Relaxed structures: P42/mnm SnO2(101) on R-3m MgB9N(0001)

2 cells of SnO2(101) on 2 of MgB9N(0001), with [10-1] along [1-210]; the film is strained by −0.2% and −4.5% in the plane and +1.9% along its normal. The learned potential PET-MAD placed the film on the substrate, for up to three pairs of terminations. DFT then relaxed up to 6 Å on each side of the interface, with the rest of the substrate held and the rest of the film rigid, and the same atoms of each slab alone.

The strained slab of P42/mnm SnO2(101) alone (56 O and 28 Sn atoms), relaxed in r2SCAN+rVV10:
84
Lattice="5.4759 0 0 0 9.4845 0 0 0 32" pbc="T T F"
O 3.987 0.396 7.062
O 1.248 1.162 7.061
O 3.987 5.138 7.062
O 1.248 5.904 7.061
Sn 2.876 1.805 7.937
Sn 0.139 4.496 7.938
Sn 2.876 6.547 7.938
Sn 0.139 9.238 7.938
O 4.556 2.829 8.647
O 1.818 3.471 8.647
O 4.556 7.572 8.647
O 1.818 8.213 8.647
O 0.276 0.459 9.842
O 3.014 1.1 9.841
O 0.276 5.201 9.842
O 3.014 5.842 9.842
Sn 4.682 1.992 10.587
Sn 1.944 4.308 10.587
Sn 4.682 6.734 10.587
Sn 1.944 9.051 10.587
O 0.85 2.842 11.413
O 3.589 3.459 11.412
O 0.851 7.584 11.413
O 3.588 8.201 11.412
O 2.043 0.477 12.466
O 4.778 1.081 12.464
O 2.043 5.22 12.466
O 4.778 5.824 12.464
Sn 0.935 1.967 13.293
Sn 3.673 4.338 13.292
Sn 0.935 6.709 13.293
Sn 3.673 9.08 13.292
O 2.57 2.851 14.12
O 5.304 3.456 14.118
O 2.57 7.593 14.12
O 5.304 8.198 14.118
O 3.756 0.477 15.173
O 1.014 1.081 15.172
O 3.756 5.22 15.173
O 1.014 5.824 15.172
Sn 2.647 1.967 16
Sn 5.385 4.338 15.999
Sn 2.647 6.709 16
Sn 5.385 9.08 15.999
O 4.282 2.851 16.828
O 1.54 3.456 16.826
O 4.282 7.593 16.828
O 1.54 8.198 16.826
O 5.468 0.477 17.881
O 2.726 1.081 17.88
O 5.468 5.22 17.881
O 2.726 5.824 17.88
Sn 4.359 1.967 18.708
Sn 1.621 4.338 18.707
Sn 4.359 6.709 18.708
Sn 1.621 9.08 18.707
O 0.518 2.851 19.536
O 3.252 3.456 19.534
O 0.518 7.593 19.536
O 3.252 8.198 19.534
O 1.709 0.471 20.585
O 4.446 1.093 20.586
O 1.709 5.214 20.585
O 4.446 5.836 20.586
Sn 0.615 1.938 21.416
Sn 3.352 4.366 21.415
Sn 0.615 6.681 21.416
Sn 3.352 9.108 21.415
O 2.286 2.826 22.154
O 5.025 3.48 22.151
O 2.286 7.569 22.154
O 5.025 8.223 22.151
O 3.477 0.458 23.355
O 0.738 1.107 23.357
O 3.477 5.2 23.355
O 0.738 5.849 23.357
Sn 2.424 2.127 24.068
Sn 5.162 4.176 24.065
Sn 2.424 6.869 24.068
Sn 5.162 8.918 24.065
O 4.057 2.76 24.946
O 1.32 3.545 24.946
O 4.057 7.502 24.946
O 1.32 8.287 24.946
